Relaxed structures from a DFT study of an adlayer of atomic H on Mo(110)

They can include metastable forms and reference structures, such as a clean host or a free molecule. Learned potentials proposed many of the starting structures, and made any amorphous part.

A slab (H17Mo64), relaxed in rev-vdW-DF2 with the first 32 atoms held:
81
Lattice="10.9074 0 0 -3.6358 10.2836 0 0 0 22.5" pbc="T T F"
Mo 0 0 6
Mo 2.727 0 6
Mo 5.454 0 6
Mo 8.181 0 6
Mo -0.909 2.571 6
Mo 1.818 2.571 6
Mo 4.545 2.571 6
Mo 7.272 2.571 6
Mo -1.818 5.142 6
Mo 0.909 5.142 6
Mo 3.636 5.142 6
Mo 6.363 5.142 6
Mo -2.727 7.713 6
Mo 0 7.713 6
Mo 2.727 7.713 6
Mo 5.454 7.713 6
Mo 0.909 1.285 8.226
Mo 3.636 1.285 8.226
Mo 6.363 1.285 8.226
Mo 9.089 1.285 8.226
Mo 0 3.856 8.226
Mo 2.727 3.856 8.226
Mo 5.454 3.856 8.226
Mo 8.181 3.856 8.226
Mo -0.909 6.427 8.226
Mo 1.818 6.427 8.226
Mo 4.545 6.427 8.226
Mo 7.272 6.427 8.226
Mo -1.818 8.998 8.226
Mo 0.909 8.998 8.226
Mo 3.636 8.998 8.226
Mo 6.363 8.998 8.226
Mo 2.735 -0.001 10.445
Mo 8.192 0.001 10.464
Mo -0.901 2.568 10.461
Mo 1.825 2.564 10.457
Mo 4.554 2.56 10.454
Mo 7.281 2.566 10.463
Mo -1.805 5.137 10.457
Mo 0.918 5.141 10.458
Mo 3.639 5.13 10.466
Mo 6.367 5.137 10.473
Mo -2.72 7.7 10.46
Mo 0.008 7.709 10.45
Mo 2.744 7.708 10.469
Mo 5.452 7.704 10.476
Mo -3.632 10.28 10.458
Mo 1.836 10.282 10.457
Mo 3.686 1.252 12.648
Mo 2.769 3.827 12.647
Mo 1.832 6.378 12.635
Mo -1.745 8.989 12.634
Mo 0.948 8.972 12.645
Mo 6.442 9.006 12.637
Mo 6.407 1.237 12.661
Mo 9.127 1.239 12.665
Mo 0.956 1.266 12.661
Mo 0.032 3.819 12.655
Mo 5.491 3.826 12.653
Mo 8.22 3.836 12.659
Mo -0.886 6.389 12.656
Mo 4.593 6.424 12.739
Mo 7.318 6.398 12.669
Mo 3.635 8.943 12.698
H 5.998 7.397 13.629
H 2.235 0.366 13.749
H 1.309 2.921 13.749
H 4.048 2.913 13.734
H 6.783 2.923 13.733
H 9.5 2.923 13.743
H 0.397 5.486 13.743
H 3.116 5.453 13.719
H -0.488 8.074 13.73
H 7.805 8.187 13.708
H 7.683 0.328 13.761
H 4.952 0.36 13.755
H 10.406 0.38 13.769
H 5.789 5.355 13.784
H 8.585 5.505 13.777
H 2.134 8.061 13.766
H 4.158 7.722 14.043

A slab (H19Mo64), relaxed in rev-vdW-DF2 with the first 32 atoms held:
83
Lattice="10.9074 0 0 -3.6358 10.2836 0 0 0 22.5" pbc="T T F"
Mo 0 0 6
Mo 2.727 0 6
Mo 5.454 0 6
Mo 8.181 0 6
Mo -0.909 2.571 6
Mo 1.818 2.571 6
Mo 4.545 2.571 6
Mo 7.272 2.571 6
Mo -1.818 5.142 6
Mo 0.909 5.142 6
Mo 3.636 5.142 6
Mo 6.363 5.142 6
Mo -2.727 7.713 6
Mo 0 7.713 6
Mo 2.727 7.713 6
Mo 5.454 7.713 6
Mo 0.909 1.285 8.226
Mo 3.636 1.285 8.226
Mo 6.363 1.285 8.226
Mo 9.089 1.285 8.226
Mo 0 3.856 8.226
Mo 2.727 3.856 8.226
Mo 5.454 3.856 8.226
Mo 8.181 3.856 8.226
Mo -0.909 6.427 8.226
Mo 1.818 6.427 8.226
Mo 4.545 6.427 8.226
Mo 7.272 6.427 8.226
Mo -1.818 8.998 8.226
Mo 0.909 8.998 8.226
Mo 3.636 8.998 8.226
Mo 6.363 8.998 8.226
Mo 0.005 0.001 10.449
Mo -0.907 2.572 10.436
Mo -1.812 5.143 10.447
Mo -2.719 7.712 10.444
Mo 4.548 10.27 10.449
Mo 5.447 0.004 10.471
Mo 1.833 2.575 10.465
Mo 4.549 2.577 10.478
Mo 7.28 2.561 10.453
Mo 0.919 5.131 10.457
Mo 3.641 5.148 10.486
Mo 6.368 5.142 10.466
Mo 0.003 7.699 10.463
Mo 2.725 7.696 10.487
Mo 5.468 7.707 10.456
Mo -0.898 10.275 10.463
Mo 0.904 1.232 12.641
Mo 9.143 1.297 12.64
Mo 0.035 3.817 12.645
Mo -0.874 6.389 12.632
Mo 7.287 6.402 12.648
Mo -1.812 8.947 12.628
Mo 3.694 9.022 12.604
Mo 6.375 8.955 12.641
Mo 3.639 1.236 12.729
Mo 6.421 1.298 12.654
Mo 2.697 3.744 12.691
Mo 5.513 3.848 12.663
Mo 8.225 3.848 12.653
Mo 4.525 6.391 12.739
Mo 1.874 6.5 12.725
Mo 0.939 8.971 12.743
H 10.388 0.358 13.735
H 7.802 0.451 13.704
H 5.069 2.142 13.668
H 4.108 4.635 13.671
H 0.458 5.462 13.7
H 8.579 5.498 13.731
H -0.635 8.002 13.745
H 4.955 8.103 13.73
H 7.654 8.058 13.735
H 2.356 9.878 13.656
H 2.054 0.266 13.753
H 1.167 2.914 13.806
H 6.88 3.047 13.751
H 9.478 2.95 13.764
H 5.942 5.634 13.789
H 3.139 2.486 14.027
H 0.434 10.242 14.048
H 3.182 6.431 14.068
H 1.516 7.771 14.062

A slab (H19Mo64), relaxed in rev-vdW-DF2 with the first 32 atoms held:
83
Lattice="10.9074 0 0 -3.6358 10.2836 0 0 0 22.5" pbc="T T F"
Mo 0 0 6
Mo 2.727 0 6
Mo 5.454 0 6
Mo 8.181 0 6
Mo -0.909 2.571 6
Mo 1.818 2.571 6
Mo 4.545 2.571 6
Mo 7.272 2.571 6
Mo -1.818 5.142 6
Mo 0.909 5.142 6
Mo 3.636 5.142 6
Mo 6.363 5.142 6
Mo -2.727 7.713 6
Mo 0 7.713 6
Mo 2.727 7.713 6
Mo 5.454 7.713 6
Mo 0.909 1.285 8.226
Mo 3.636 1.285 8.226
Mo 6.363 1.285 8.226
Mo 9.089 1.285 8.226
Mo 0 3.856 8.226
Mo 2.727 3.856 8.226
Mo 5.454 3.856 8.226
Mo 8.181 3.856 8.226
Mo -0.909 6.427 8.226
Mo 1.818 6.427 8.226
Mo 4.545 6.427 8.226
Mo 7.272 6.427 8.226
Mo -1.818 8.998 8.226
Mo 0.909 8.998 8.226
Mo 3.636 8.998 8.226
Mo 6.363 8.998 8.226
Mo 2.714 0.003 10.443
Mo 10.891 0.014 10.444
Mo -0.907 2.581 10.448
Mo 4.55 2.577 10.441
Mo 5.443 0.007 10.452
Mo 8.183 0.006 10.467
Mo 1.824 2.578 10.452
Mo 7.278 2.578 10.453
Mo 0.903 5.15 10.473
Mo 6.349 5.147 10.461
Mo 9.076 5.139 10.473
Mo 3.636 5.157 10.476
Mo 0.003 7.697 10.451
Mo 2.726 7.709 10.466
Mo 5.451 7.715 10.487
Mo 8.16 7.706 10.48
Mo -1.834 9.046 12.544
Mo 0.908 1.281 12.628
Mo -0.033 3.856 12.634
Mo 5.417 3.873 12.64
Mo 8.15 3.886 12.644
Mo 0.877 9.062 12.622
Mo 3.591 9.062 12.646
Mo 3.643 1.277 12.671
Mo 6.364 1.284 12.667
Mo 9.081 1.277 12.654
Mo 2.693 3.824 12.654
Mo 1.763 6.425 12.733
Mo 4.455 6.387 12.7
Mo -0.955 6.451 12.75
Mo 7.305 6.495 12.734
Mo 6.337 8.997 12.751
H -0.556 8.149 13.636
H -0.399 2.21 13.694
H 5.065 2.221 13.732
H 7.77 2.233 13.702
H 6.824 4.811 13.718
H 2.161 8.143 13.672
H 4.832 8.058 13.681
H -3.023 9.948 13.723
H 2.337 2.165 13.752
H 1.399 4.6 13.764
H 4.174 4.637 13.796
H -1.319 4.656 13.754
H 6.722 0.003 13.987
H 3.123 6.398 14.027
H 5.639 10.22 13.988
H 0.343 10.263 13.979
H 0.423 6.435 14.053
H -2.269 6.644 14.062
H 6.813 7.72 14.066

A slab (H19Mo64), relaxed in rev-vdW-DF2 with the first 32 atoms held:
83
Lattice="10.9074 0 0 -3.6358 10.2836 0 0 0 22.5" pbc="T T F"
Mo 0 0 6
Mo 2.727 0 6
Mo 5.454 0 6
Mo 8.181 0 6
Mo -0.909 2.571 6
Mo 1.818 2.571 6
Mo 4.545 2.571 6
Mo 7.272 2.571 6
Mo -1.818 5.142 6
Mo 0.909 5.142 6
Mo 3.636 5.142 6
Mo 6.363 5.142 6
Mo -2.727 7.713 6
Mo 0 7.713 6
Mo 2.727 7.713 6
Mo 5.454 7.713 6
Mo 0.909 1.285 8.226
Mo 3.636 1.285 8.226
Mo 6.363 1.285 8.226
Mo 9.089 1.285 8.226
Mo 0 3.856 8.226
Mo 2.727 3.856 8.226
Mo 5.454 3.856 8.226
Mo 8.181 3.856 8.226
Mo -0.909 6.427 8.226
Mo 1.818 6.427 8.226
Mo 4.545 6.427 8.226
Mo 7.272 6.427 8.226
Mo -1.818 8.998 8.226
Mo 0.909 8.998 8.226
Mo 3.636 8.998 8.226
Mo 6.363 8.998 8.226
Mo -0.905 2.579 10.441
Mo -2.718 7.717 10.448
Mo 5.472 7.702 10.444
Mo 4.551 10.273 10.443
Mo 0.004 0.009 10.452
Mo 1.831 2.577 10.476
Mo 4.541 2.569 10.465
Mo 7.281 2.563 10.451
Mo -1.814 5.15 10.453
Mo 0.918 5.132 10.461
Mo 3.638 5.14 10.487
Mo 6.367 5.146 10.467
Mo 0.001 7.7 10.473
Mo 2.727 7.691 10.48
Mo -0.9 10.28 10.473
Mo 1.801 10.281 10.451
Mo 3.684 8.999 12.545
Mo 6.432 1.277 12.623
Mo 0.026 3.827 12.641
Mo 5.529 3.835 12.646
Mo -0.872 6.41 12.644
Mo -1.808 8.969 12.635
Mo 6.357 8.996 12.628
Mo 0.888 1.243 12.655
Mo 3.651 1.234 12.731
Mo 9.079 1.289 12.67
Mo 2.717 3.758 12.7
Mo 8.179 3.857 12.667
Mo 7.265 6.416 12.654
Mo 1.869 6.482 12.733
Mo 0.946 8.964 12.749
Mo 4.552 6.403 12.751
H 2.413 9.905 13.636
H 5.138 2.181 13.673
H 9.496 2.944 13.733
H 4.169 4.67 13.681
H 0.444 5.467 13.716
H 8.605 5.498 13.701
H 7.669 8.072 13.693
H 4.932 8.178 13.723
H 2.049 0.283 13.765
H 10.352 0.354 13.751
H 1.163 2.912 13.796
H -0.626 8.024 13.755
H 7.743 1.168 13.978
H 3.17 2.503 14.026
H 6.851 3.766 13.987
H 5.937 6.152 13.988
H 3.187 6.423 14.065
H 1.563 7.786 14.06
H 0.469 10.256 14.051

A slab (H19Mo64), relaxed in rev-vdW-DF2 with the first 32 atoms held:
83
Lattice="10.9074 0 0 -3.6358 10.2836 0 0 0 22.5" pbc="T T F"
Mo 0 0 6
Mo 2.727 0 6
Mo 5.454 0 6
Mo 8.181 0 6
Mo -0.909 2.571 6
Mo 1.818 2.571 6
Mo 4.545 2.571 6
Mo 7.272 2.571 6
Mo -1.818 5.142 6
Mo 0.909 5.142 6
Mo 3.636 5.142 6
Mo 6.363 5.142 6
Mo -2.727 7.713 6
Mo 0 7.713 6
Mo 2.727 7.713 6
Mo 5.454 7.713 6
Mo 0.909 1.285 8.226
Mo 3.636 1.285 8.226
Mo 6.363 1.285 8.226
Mo 9.089 1.285 8.226
Mo 0 3.856 8.226
Mo 2.727 3.856 8.226
Mo 5.454 3.856 8.226
Mo 8.181 3.856 8.226
Mo -0.909 6.427 8.226
Mo 1.818 6.427 8.226
Mo 4.545 6.427 8.226
Mo 7.272 6.427 8.226
Mo -1.818 8.998 8.226
Mo 0.909 8.998 8.226
Mo 3.636 8.998 8.226
Mo 6.363 8.998 8.226
Mo 1.811 2.561 10.446
Mo 0.902 5.131 10.439
Mo -0.008 7.701 10.446
Mo 2.717 7.716 10.444
Mo 5.443 0.005 10.45
Mo 8.193 0.015 10.466
Mo 10.901 0.004 10.478
Mo 4.541 2.582 10.454
Mo 7.263 2.576 10.468
Mo 9.989 2.573 10.465
Mo 3.638 5.145 10.456
Mo 6.364 5.149 10.483
Mo 9.071 5.143 10.461
Mo 5.46 7.724 10.474
Mo 8.166 7.717 10.477
Mo -0.912 10.279 10.45
Mo 0.889 1.308 12.637
Mo 3.647 1.279 12.644
Mo 6.341 1.342 12.621
Mo -0.031 3.867 12.645
Mo 2.692 3.85 12.644
Mo 1.814 6.426 12.639
Mo 4.467 6.438 12.639
Mo -0.908 6.458 12.635
Mo -1.809 9.021 12.639
Mo 3.56 9.006 12.628
Mo 9.049 1.291 12.735
Mo 5.358 3.849 12.688
Mo 8.199 3.947 12.693
Mo 0.933 9.027 12.662
Mo 7.242 6.46 12.759
Mo 6.346 9.026 12.76
H 7.563 0.305 13.657
H -0.387 2.247 13.726
H 2.318 2.195 13.699
H 7.778 2.373 13.735
H 1.388 4.767 13.707
H 5.748 5.535 13.697
H 0.497 7.349 13.702
H 4.85 8.096 13.675
H -0.359 9.935 13.747
H 5.09 2.097 13.807
H -1.209 4.777 13.781
H -2.062 7.414 13.758
H -2.98 9.973 13.751
H 4.017 4.101 13.961
H 7.62 5.098 14.049
H 3.142 6.507 13.97
H 2.253 9.044 13.987
H 9.524 0.022 14.064
H 6.798 7.741 14.076

A slab (H25Mo64), relaxed in rev-vdW-DF2 with the first 32 atoms held:
89
Lattice="10.9074 0 0 -3.6358 10.2836 0 0 0 22.5" pbc="T T F"
Mo 0 0 6
Mo 2.727 0 6
Mo 5.454 0 6
Mo 8.181 0 6
Mo -0.909 2.571 6
Mo 1.818 2.571 6
Mo 4.545 2.571 6
Mo 7.272 2.571 6
Mo -1.818 5.142 6
Mo 0.909 5.142 6
Mo 3.636 5.142 6
Mo 6.363 5.142 6
Mo -2.727 7.713 6
Mo 0 7.713 6
Mo 2.727 7.713 6
Mo 5.454 7.713 6
Mo 0.909 1.285 8.226
Mo 3.636 1.285 8.226
Mo 6.363 1.285 8.226
Mo 9.089 1.285 8.226
Mo 0 3.856 8.226
Mo 2.727 3.856 8.226
Mo 5.454 3.856 8.226
Mo 8.181 3.856 8.226
Mo -0.909 6.427 8.226
Mo 1.818 6.427 8.226
Mo 4.545 6.427 8.226
Mo 7.272 6.427 8.226
Mo -1.818 8.998 8.226
Mo 0.909 8.998 8.226
Mo 3.636 8.998 8.226
Mo 6.363 8.998 8.226
Mo 6.311 5.127 10.443
Mo -1.784 5.159 10.429
Mo 5.432 0.019 10.461
Mo 10.885 0.016 10.47
Mo 7.298 2.547 10.464
Mo -0.908 2.569 10.478
Mo 1.841 2.555 10.46
Mo 4.54 2.565 10.476
Mo 0.916 5.142 10.478
Mo 3.607 5.16 10.464
Mo 0.024 7.704 10.465
Mo 2.729 7.719 10.469
Mo 5.476 7.704 10.474
Mo 8.176 7.719 10.484
Mo -0.915 10.278 10.467
Mo 4.544 10.279 10.478
H 7.719 5.23 11.658
Mo 0.001 3.852 12.546
Mo 5.443 3.863 12.562
Mo -1.805 9.022 12.55
Mo 3.629 8.995 12.557
Mo 0.904 1.292 12.706
Mo 6.353 1.274 12.707
Mo 2.729 3.861 12.715
Mo -0.906 6.422 12.733
Mo 4.542 6.434 12.701
Mo 0.904 8.987 12.695
Mo 6.359 9.013 12.733
Mo 3.659 1.324 12.807
Mo 9.079 1.27 12.82
Mo 8.181 3.803 12.759
Mo 1.803 6.404 12.81
Mo 7.303 6.561 12.902
H -0.533 8.085 13.645
H 2.328 9.892 13.642
H 6.711 2.946 13.675
H 1.28 2.956 13.651
H -1.282 4.726 13.67
H 4.177 4.768 13.661
H 4.896 8.097 13.66
H -3.084 9.925 13.653
H 7.609 0.885 14
H 2.181 0.961 13.993
H 5.086 1.56 14.04
H -0.354 1.653 14.003
H 3.435 2.76 14.037
H 7.425 4.93 14.004
H 2.023 4.95 14.035
H 0.362 6.11 14.037
H 5.793 6.106 14.017
H 3.277 6.762 13.998
H 1.657 7.919 13.996
H 0.129 10.069 13.97
H 8.829 2.717 14.075
H -2.152 6.718 14.098
H 7.041 7.923 14.124
H 5.67 10.103 14.054

A slab (H25Mo64), relaxed in rev-vdW-DF2 with the first 32 atoms held:
89
Lattice="10.9074 0 0 -3.6358 10.2836 0 0 0 22.5" pbc="T T F"
Mo 0 0 6
Mo 2.727 0 6
Mo 5.454 0 6
Mo 8.181 0 6
Mo -0.909 2.571 6
Mo 1.818 2.571 6
Mo 4.545 2.571 6
Mo 7.272 2.571 6
Mo -1.818 5.142 6
Mo 0.909 5.142 6
Mo 3.636 5.142 6
Mo 6.363 5.142 6
Mo -2.727 7.713 6
Mo 0 7.713 6
Mo 2.727 7.713 6
Mo 5.454 7.713 6
Mo 0.909 1.285 8.226
Mo 3.636 1.285 8.226
Mo 6.363 1.285 8.226
Mo 9.089 1.285 8.226
Mo 0 3.856 8.226
Mo 2.727 3.856 8.226
Mo 5.454 3.856 8.226
Mo 8.181 3.856 8.226
Mo -0.909 6.427 8.226
Mo 1.818 6.427 8.226
Mo 4.545 6.427 8.226
Mo 7.272 6.427 8.226
Mo -1.818 8.998 8.226
Mo 0.909 8.998 8.226
Mo 3.636 8.998 8.226
Mo 6.363 8.998 8.226
Mo 4.562 10.272 10.395
Mo 0.005 0 10.477
Mo 2.706 0.019 10.466
Mo -0.891 2.554 10.466
Mo 1.816 2.576 10.47
Mo 4.562 2.559 10.474
Mo 7.268 2.585 10.477
Mo 3.63 5.141 10.47
Mo 9.084 5.14 10.473
Mo 0.882 5.162 10.46
Mo 6.337 5.155 10.466
Mo -2.702 7.695 10.458
Mo 0 7.718 10.474
Mo 2.749 7.701 10.466
Mo 5.455 7.708 10.477
Mo 1.803 10.282 10.477
H 7.583 0.416 12.064
Mo 6.375 8.989 12.543
Mo 2.717 3.865 12.553
Mo 8.162 3.856 12.554
Mo 0.904 9.019 12.555
Mo 3.612 1.3 12.723
Mo -0.008 3.857 12.696
Mo 5.435 3.876 12.724
Mo 1.81 6.43 12.696
Mo 7.268 6.43 12.708
Mo -1.82 9.003 12.708
Mo 0.902 1.285 12.813
Mo 9.11 1.298 12.753
Mo -0.913 6.433 12.807
Mo 4.544 6.433 12.813
Mo 3.626 8.968 12.753
Mo 6.277 1.352 12.911
H 1.422 4.771 13.636
H 3.967 2.984 13.672
H 9.456 2.962 13.664
H 6.903 4.772 13.661
H 2.173 8.087 13.663
H 7.643 8.098 13.654
H -0.378 9.903 13.66
H 5.121 9.869 13.701
H 2.349 1.586 14.036
H 0.769 2.8 13.991
H -0.736 4.948 14.003
H 4.751 4.973 14.039
H 3.069 6.034 13.984
H 8.541 6.119 14.014
H 0.542 6.738 14.011
H 6.004 6.784 14.008
H -1.094 7.909 14.012
H -2.566 10.079 14.012
H 2.863 10.07 14.04
H 4.85 1.023 14.09
H 10.371 1.04 14.061
H 7.819 1.634 14.051
H 6.114 2.803 14.091
H 4.284 7.864 14.065

A slab (H25Mo64), relaxed in rev-vdW-DF2 with the first 32 atoms held:
89
Lattice="10.9074 0 0 -3.6358 10.2836 0 0 0 22.5" pbc="T T F"
Mo 0 0 6
Mo 2.727 0 6
Mo 5.454 0 6
Mo 8.181 0 6
Mo -0.909 2.571 6
Mo 1.818 2.571 6
Mo 4.545 2.571 6
Mo 7.272 2.571 6
Mo -1.818 5.142 6
Mo 0.909 5.142 6
Mo 3.636 5.142 6
Mo 6.363 5.142 6
Mo -2.727 7.713 6
Mo 0 7.713 6
Mo 2.727 7.713 6
Mo 5.454 7.713 6
Mo 0.909 1.285 8.226
Mo 3.636 1.285 8.226
Mo 6.363 1.285 8.226
Mo 9.089 1.285 8.226
Mo 0 3.856 8.226
Mo 2.727 3.856 8.226
Mo 5.454 3.856 8.226
Mo 8.181 3.856 8.226
Mo -0.909 6.427 8.226
Mo 1.818 6.427 8.226
Mo 4.545 6.427 8.226
Mo 7.272 6.427 8.226
Mo -1.818 8.998 8.226
Mo 0.909 8.998 8.226
Mo 3.636 8.998 8.226
Mo 6.363 8.998 8.226
Mo 0.002 0.003 10.473
Mo 5.459 0.003 10.466
Mo 1.817 2.57 10.472
Mo 4.513 2.594 10.463
Mo 7.271 2.565 10.466
Mo 9.976 2.584 10.46
Mo -1.817 5.148 10.465
Mo 0.941 5.119 10.463
Mo 3.637 5.143 10.473
Mo 6.385 5.129 10.46
Mo -0.006 7.71 10.465
Mo 2.707 7.729 10.46
Mo 5.451 7.709 10.473
Mo 8.158 7.729 10.456
Mo -0.889 10.267 10.46
Mo 4.568 10.267 10.456
Mo 6.367 1.283 12.547
Mo -0.913 6.43 12.547
Mo 0.913 1.291 12.559
Mo 4.541 6.422 12.56
Mo 3.651 1.267 12.683
Mo 9.089 1.289 12.701
Mo 5.476 3.848 12.683
Mo -0.022 3.864 12.683
Mo 1.802 6.445 12.683
Mo 7.272 6.423 12.701
Mo -1.814 8.999 12.701
Mo 3.632 8.997 12.701
Mo 8.181 3.857 12.793
Mo 0.909 8.998 12.794
Mo 6.363 8.999 12.799
Mo 2.728 3.856 12.982
H 2.195 0.375 13.645
H 7.641 0.382 13.648
H -0.378 2.194 13.645
H 5.074 2.197 13.643
H 0.379 5.516 13.643
H 5.832 5.519 13.645
H -2.187 7.331 13.649
H 3.258 7.338 13.645
H 4.385 0.201 13.992
H 9.816 0.193 14.004
H 2.886 2.317 14.021
H 8.382 2.384 14.011
H 1.223 3.492 14.02
H 6.726 3.511 13.992
H -1.273 4.202 13.992
H 4.232 4.22 14.021
H 7.978 5.328 14.012
H 2.568 5.395 14.02
H 1.068 7.512 13.992
H 6.545 7.519 14.003
H -0.546 8.699 14.012
H 4.907 8.677 14.003
H -3.09 9.318 14.004
H 2.364 9.299 14.011
H 2.727 3.858 14.696

A slab (H25Mo64), relaxed in rev-vdW-DF2 with the first 32 atoms held:
89
Lattice="10.9074 0 0 -3.6358 10.2836 0 0 0 22.5" pbc="T T F"
Mo 0 0 6
Mo 2.727 0 6
Mo 5.454 0 6
Mo 8.181 0 6
Mo -0.909 2.571 6
Mo 1.818 2.571 6
Mo 4.545 2.571 6
Mo 7.272 2.571 6
Mo -1.818 5.142 6
Mo 0.909 5.142 6
Mo 3.636 5.142 6
Mo 6.363 5.142 6
Mo -2.727 7.713 6
Mo 0 7.713 6
Mo 2.727 7.713 6
Mo 5.454 7.713 6
Mo 0.909 1.285 8.226
Mo 3.636 1.285 8.226
Mo 6.363 1.285 8.226
Mo 9.089 1.285 8.226
Mo 0 3.856 8.226
Mo 2.727 3.856 8.226
Mo 5.454 3.856 8.226
Mo 8.181 3.856 8.226
Mo -0.909 6.427 8.226
Mo 1.818 6.427 8.226
Mo 4.545 6.427 8.226
Mo 7.272 6.427 8.226
Mo -1.818 8.998 8.226
Mo 0.909 8.998 8.226
Mo 3.636 8.998 8.226
Mo 6.363 8.998 8.226
Mo 8.164 7.726 10.449
Mo 5.456 0 10.474
Mo 10.897 0.019 10.473
Mo 1.821 2.577 10.474
Mo 4.522 2.587 10.453
Mo 7.285 2.554 10.479
Mo 9.98 2.582 10.48
Mo -1.814 5.144 10.473
Mo 0.929 5.126 10.458
Mo 3.637 5.148 10.456
Mo 6.379 5.129 10.453
Mo -0.004 7.709 10.463
Mo 2.707 7.725 10.458
Mo 5.453 7.716 10.468
Mo -0.895 10.266 10.466
Mo 4.562 10.277 10.466
Mo 6.347 1.31 12.543
Mo -0.898 6.447 12.539
Mo 4.523 6.392 12.546
Mo 0.898 1.238 12.574
Mo 3.652 1.3 12.71
Mo -0.006 3.848 12.721
Mo 5.465 3.876 12.679
Mo 1.812 6.424 12.685
Mo 7.282 6.449 12.708
Mo 6.297 8.878 12.714
Mo -1.796 9.014 12.68
Mo 3.636 8.985 12.718
Mo 9.055 1.272 12.815
Mo 2.684 3.8 12.793
Mo 8.202 3.936 12.783
Mo 0.937 9.03 12.796
H -0.37 2.199 13.645
H 0.367 5.52 13.64
H -2.169 7.369 13.645
H 2.221 0.422 13.666
H 7.577 0.37 13.659
H 5.104 2.214 13.661
H 5.835 5.556 13.653
H 3.271 7.322 13.658
H -3.223 9.806 13.698
H 4.179 4.285 13.927
H 4.354 0.189 14.023
H 2.994 2.418 14.048
H 8.238 2.406 13.954
H 1.266 3.539 14.038
H 6.756 3.582 13.981
H -1.282 4.15 14.041
H 2.554 5.333 13.968
H 8.01 5.349 14.016
H 1.05 7.511 13.969
H 6.683 7.62 14.044
H -0.53 8.676 13.976
H 4.95 8.765 14.038
H 2.356 9.27 14.039
H 9.555 0.354 14.456
H 9.211 1.081 14.715

A slab (H26Mo64), relaxed in rev-vdW-DF2 with the first 32 atoms held:
90
Lattice="10.9074 0 0 -3.6358 10.2836 0 0 0 22.5" pbc="T T F"
Mo 0 0 6
Mo 2.727 0 6
Mo 5.454 0 6
Mo 8.181 0 6
Mo -0.909 2.571 6
Mo 1.818 2.571 6
Mo 4.545 2.571 6
Mo 7.272 2.571 6
Mo -1.818 5.142 6
Mo 0.909 5.142 6
Mo 3.636 5.142 6
Mo 6.363 5.142 6
Mo -2.727 7.713 6
Mo 0 7.713 6
Mo 2.727 7.713 6
Mo 5.454 7.713 6
Mo 0.909 1.285 8.226
Mo 3.636 1.285 8.226
Mo 6.363 1.285 8.226
Mo 9.089 1.285 8.226
Mo 0 3.856 8.226
Mo 2.727 3.856 8.226
Mo 5.454 3.856 8.226
Mo 8.181 3.856 8.226
Mo -0.909 6.427 8.226
Mo 1.818 6.427 8.226
Mo 4.545 6.427 8.226
Mo 7.272 6.427 8.226
Mo -1.818 8.998 8.226
Mo 0.909 8.998 8.226
Mo 3.636 8.998 8.226
Mo 6.363 8.998 8.226
Mo 8.214 0.021 10.43
Mo 9.036 5.125 10.442
Mo 0.942 5.163 10.43
Mo 1.765 10.267 10.442
Mo 2.7 0.018 10.474
Mo -0.881 2.554 10.468
Mo 1.817 2.57 10.477
Mo 4.569 2.563 10.473
Mo 7.261 2.57 10.49
Mo 3.641 5.137 10.481
Mo 6.336 5.16 10.474
Mo -2.703 7.705 10.473
Mo -0.011 7.712 10.49
Mo 2.755 7.696 10.468
Mo 5.452 7.712 10.477
Mo -3.63 10.279 10.481
H 6.806 0.085 11.661
H -0.465 5.227 11.661
Mo 2.729 3.857 12.557
Mo 8.185 3.886 12.575
Mo 0.914 9.028 12.575
Mo 6.365 8.998 12.556
Mo 3.628 1.298 12.706
Mo 9.079 1.257 12.73
Mo 5.453 3.878 12.74
Mo 1.807 6.399 12.73
Mo 7.264 6.44 12.707
Mo -1.819 9.02 12.74
Mo 0.898 1.263 12.82
Mo -0.013 3.777 12.75
Mo 4.534 6.405 12.82
Mo 3.623 8.919 12.75
Mo 6.411 1.447 12.896
Mo -0.861 6.588 12.896
H 9.434 2.922 13.678
H 3.992 2.962 13.665
H 1.411 4.704 13.664
H 6.917 4.791 13.673
H 2.162 8.064 13.678
H 7.628 8.104 13.665
H 5.047 9.846 13.665
H -0.354 9.932 13.673
H 10.339 0.855 14.004
H 4.887 0.977 14.007
H 2.373 1.663 13.998
H -0.836 4.905 13.95
H 3.067 5.997 14.004
H 8.523 6.119 14.007
H 6.009 6.804 13.998
H 2.8 10.047 13.951
H 7.833 1.525 14.116
H 0.643 2.712 14.076
H 6.131 2.782 14.135
H 4.779 4.971 14.068
H 0.561 6.667 14.116
H -1.141 7.924 14.135
H 4.279 7.854 14.076
H -2.492 10.113 14.068
